Relaxed surfaces of CoFe7Rh6 (P4/mmm)

Miller indices refer to the conventional cell with roughly a = 3.0 Å, c = 20.8 Å. A slab's termination, or an adsorbate's site, needn't be the most stable one. Unless it was free, the lattice is the bulk crystal's, which may come from another functional.

A (107) slab (5 Co, 35 Fe and 30 Rh atoms, net moment 155.5 μB), relaxed in r2SCAN:
70
Lattice="2.974 0 0 0 29.4116 0 0 0 22.9458" pbc="T T F"
Fe 1.487 12.595 7.13
Fe 1.487 16.855 7.098
Fe 1.487 4.098 7.217
Fe 1.487 8.346 7.168
Fe 1.487 21.1 7.188
Rh 0 10.471 7.327
Rh 0 14.725 7.288
Rh 0 18.978 7.303
Fe 1.487 29.224 7.299
Rh 0 1.968 7.414
Rh 0 6.225 7.368
Fe 1.487 25.295 7.424
Rh 0 23.206 7.458
Co 0 27.248 7.573
Fe 1.487 6.247 9.347
Fe 1.487 10.489 9.307
Rh 0 12.61 9.314
Fe 1.487 14.731 9.265
Rh 0 16.849 9.284
Fe 1.487 18.979 9.278
Fe 1.487 2.009 9.389
Rh 0 4.126 9.399
Rh 0 8.368 9.356
Rh 0 21.092 9.369
Fe 1.487 27.183 9.416
Fe 1.487 23.202 9.458
Co 0 25.19 9.47
Rh 0 29.309 9.451
Fe 1.487 12.629 11.43
Rh 0 14.745 11.408
Fe 1.487 16.866 11.393
Rh 0 18.975 11.405
Rh 0 2.036 11.538
Fe 1.487 4.152 11.515
Rh 0 6.271 11.493
Fe 1.487 8.391 11.473
Rh 0 10.51 11.452
Fe 1.487 21.095 11.485
Co 0 23.096 11.473
Fe 1.487 25.098 11.461
Rh 0 27.218 11.541
Fe 1.487 29.327 11.553
Rh 0 12.655 13.547
Rh 0 16.884 13.494
Fe 1.487 19.01 13.529
Co 0 21.003 13.476
Fe 1.487 22.991 13.488
Rh 0 4.171 13.632
Fe 1.487 6.292 13.639
Rh 0 8.413 13.59
Fe 1.487 10.534 13.598
Fe 1.487 14.773 13.557
Rh 0 25.101 13.577
Fe 1.487 2.05 13.68
Fe 1.487 27.213 13.668
Rh 0 29.344 13.662
Co 0 18.944 15.373
Rh 0 14.813 15.532
Fe 1.487 20.898 15.522
Rh 0 22.987 15.488
Rh 0 6.311 15.619
Rh 0 10.556 15.577
Fe 1.487 16.969 15.646
Rh 0 27.215 15.643
Rh 0 2.056 15.658
Fe 1.487 12.683 15.728
Fe 1.487 4.186 15.816
Fe 1.487 8.435 15.778
Fe 1.487 25.093 15.758
Fe 1.487 29.338 15.848

A (110) slab (5 Co, 35 Fe and 30 Rh atoms, net moment 155 μB), relaxed in r2SCAN:
70
Lattice="4.2059 0 0 0 20.7761 0 0 0 22.7518" pbc="T T F"
Fe 2.103 4.374 7.091
Fe 2.103 7.39 7.074
Fe 2.103 10.388 7.074
Fe 2.103 13.386 7.074
Fe 2.103 16.402 7.091
Fe 2.103 1.353 7.22
Fe 2.103 19.423 7.22
Rh 0 2.866 7.297
Rh 0 5.884 7.259
Rh 0 8.889 7.257
Rh 0 11.887 7.257
Rh 0 14.893 7.259
Rh 0 17.911 7.297
Co 0 0 7.402
Fe 0 4.39 9.24
Fe 0 7.39 9.231
Fe 0 10.388 9.233
Fe 0 13.386 9.231
Fe 0 16.386 9.24
Co 2.103 0 9.322
Fe 0 1.374 9.296
Rh 2.103 2.906 9.295
Rh 2.103 5.896 9.263
Rh 2.103 8.89 9.263
Rh 2.103 11.886 9.263
Rh 2.103 14.88 9.263
Rh 2.103 17.87 9.295
Fe 0 19.402 9.296
Co 0 0 11.376
Fe 2.103 1.374 11.376
Rh 0 2.91 11.376
Fe 2.103 4.405 11.376
Rh 0 5.903 11.376
Fe 2.103 7.395 11.376
Rh 0 8.891 11.376
Fe 2.103 10.388 11.376
Rh 0 11.885 11.376
Fe 2.103 13.381 11.376
Rh 0 14.874 11.376
Fe 2.103 16.371 11.376
Rh 0 17.867 11.376
Fe 2.103 19.402 11.376
Co 2.103 0 13.43
Fe 0 1.374 13.456
Rh 2.103 2.906 13.457
Fe 0 4.39 13.511
Rh 2.103 5.896 13.489
Fe 0 7.39 13.521
Rh 2.103 8.89 13.489
Fe 0 10.388 13.519
Rh 2.103 11.886 13.489
Fe 0 13.386 13.521
Rh 2.103 14.88 13.489
Fe 0 16.386 13.511
Rh 2.103 17.87 13.457
Fe 0 19.402 13.456
Co 0 0 15.35
Fe 2.103 1.353 15.532
Rh 0 2.866 15.455
Rh 0 5.884 15.493
Rh 0 8.889 15.495
Rh 0 11.887 15.495
Rh 0 14.893 15.493
Rh 0 17.911 15.455
Fe 2.103 19.423 15.532
Fe 2.103 4.374 15.661
Fe 2.103 7.39 15.678
Fe 2.103 10.388 15.678
Fe 2.103 13.386 15.678
Fe 2.103 16.402 15.661

A (111) slab (5 Co, 35 Fe and 30 Rh atoms, net moment 155.5 μB), relaxed in r2SCAN with the first 26 atoms held:
70
Lattice="4.2059 0 0 2.103 20.8823 0 0 0 24.6497" pbc="T T F"
Fe 4.206 0.699 10.443
Rh 2.103 2.216 10.597
Fe 4.206 3.699 10.747
Rh 2.103 5.204 10.899
Fe 4.206 6.703 11.051
Rh 2.103 8.202 11.203
Fe 4.206 9.7 11.355
Rh 2.103 11.198 11.506
Fe 4.206 12.697 11.658
Rh 2.103 14.196 11.81
Fe 4.206 15.701 11.962
Rh 2.103 17.184 12.112
Fe 4.206 18.701 12.266
Co 2.103 20.035 12.401
Fe 2.103 0.487 12.536
Rh 4.206 2.004 12.689
Fe 2.103 3.487 12.839
Rh 4.206 4.993 12.992
Fe 2.103 6.491 13.143
Rh 4.206 7.99 13.295
Fe 2.103 9.488 13.447
Rh 4.206 10.986 13.598
Fe 2.103 12.486 13.75
Rh 4.206 13.984 13.902
Fe 2.103 15.489 14.054
Rh 4.206 16.972 14.204
Fe 4.206 10.278 7.254
Fe 4.206 13.203 7.401
Rh 2.103 11.673 7.461
Rh 2.103 14.632 7.73
Fe 4.206 16.152 7.693
Rh 2.103 17.605 8.043
Fe 4.206 19.11 8.103
Fe 2.103 0.91 8.376
Co 2.103 20.432 8.418
Rh 4.206 2.418 8.626
Fe 2.103 3.921 8.583
Rh 4.206 5.419 8.926
Fe 2.103 6.901 8.88
Fe 2.103 9.806 9.084
Rh 4.206 8.42 9.161
Rh 4.206 11.422 9.441
Fe 2.103 12.913 9.556
Rh 4.206 14.413 9.719
Fe 2.103 15.908 9.845
Rh 4.206 17.375 10.034
Fe 2.103 18.883 10.179
Co 4.206 20.237 10.335
Fe 2.103 18.467 14.349
Co 4.206 19.825 14.464
Fe 4.206 0.293 14.619
Rh 2.103 1.801 14.761
Fe 4.206 3.263 14.946
Rh 2.103 4.76 15.063
Fe 4.206 6.284 15.256
Rh 2.103 7.8 15.38
Rh 2.103 10.79 15.581
Fe 4.206 9.342 15.651
Fe 4.206 12.277 15.917
Rh 2.103 13.778 15.876
Fe 4.206 15.26 16.219
Rh 2.103 16.77 16.177
Fe 4.206 18.271 16.43
Co 2.103 19.628 16.378
Fe 2.103 0.07 16.694
Rh 4.206 1.567 16.754
Fe 2.103 3.031 17.1
Rh 4.206 4.506 17.059
Fe 2.103 5.961 17.314
Rh 4.206 7.414 17.348

A (112) slab (6 Co, 42 Fe and 36 Rh atoms, net moment 186.4 μB), relaxed in r2SCAN:
84
Lattice="4.2059 0 0 0 21.1976 0 0 0 26.4388" pbc="T T F"
Rh 0 5.926 7.313
Fe 0 16.669 7.286
Fe 2.103 7.366 7.477
Rh 2.103 18.029 7.679
Rh 0 8.792 7.887
Fe 0 19.517 7.885
Fe 2.103 10.238 7.98
Co 2.103 20.772 8.328
Fe 0 0.925 8.403
Rh 0 11.672 8.461
Fe 2.103 13.127 8.536
Rh 2.103 2.367 8.763
Fe 0 3.816 8.799
Rh 0 14.603 8.97
Fe 2.103 15.981 9.052
Rh 2.103 5.326 9.2
Fe 0 6.834 9.497
Rh 0 17.536 9.605
Rh 2.103 8.331 9.845
Fe 2.103 19.027 9.918
Fe 0 9.799 10.12
Co 0 20.376 10.211
Rh 2.103 11.253 10.428
Fe 2.103 0.521 10.457
Fe 0 12.71 10.695
Rh 0 2.007 10.754
Fe 2.103 3.469 10.963
Rh 2.103 14.158 10.987
Rh 0 4.928 11.268
Fe 0 15.629 11.273
Fe 2.103 6.393 11.534
Rh 2.103 17.086 11.596
Rh 0 7.879 11.889
Fe 0 18.607 11.936
Fe 2.103 9.36 12.196
Co 2.103 19.951 12.219
Fe 0 0.103 12.498
Rh 0 10.833 12.505
Rh 2.103 1.605 12.8
Fe 2.103 12.299 12.797
Fe 0 3.064 13.087
Rh 0 13.75 13.087
Rh 2.103 4.526 13.351
Fe 2.103 15.213 13.351
Fe 0 5.978 13.641
Rh 0 16.672 13.639
Rh 2.103 7.443 13.934
Fe 2.103 18.174 13.941
Fe 0 8.916 14.243
Co 0 19.523 14.219
Rh 2.103 10.398 14.549
Fe 2.103 20.867 14.502
Rh 0 1.191 14.842
Fe 0 11.884 14.905
Fe 2.103 2.648 15.166
Rh 2.103 13.349 15.171
Rh 0 4.119 15.452
Fe 0 14.808 15.476
Fe 2.103 5.567 15.744
Rh 2.103 16.27 15.685
Rh 0 7.024 16.011
Fe 0 17.756 15.982
Co 2.103 19.099 16.228
Fe 2.103 8.478 16.318
Fe 0 20.447 16.521
Rh 0 9.946 16.594
Rh 2.103 0.74 16.834
Fe 2.103 11.443 16.941
Rh 0 12.951 17.238
Fe 0 2.296 17.387
Rh 2.103 3.674 17.469
Fe 2.103 14.46 17.639
Rh 0 15.909 17.676
Fe 0 5.149 17.903
Rh 2.103 6.604 17.978
Fe 2.103 17.352 18.036
Co 0 18.703 18.111
Fe 0 8.039 18.459
Rh 2.103 9.485 18.552
Fe 2.103 19.957 18.553
Rh 0 0.248 18.76
Fe 0 10.911 18.962
Rh 2.103 12.351 19.126
Fe 2.103 1.608 19.153
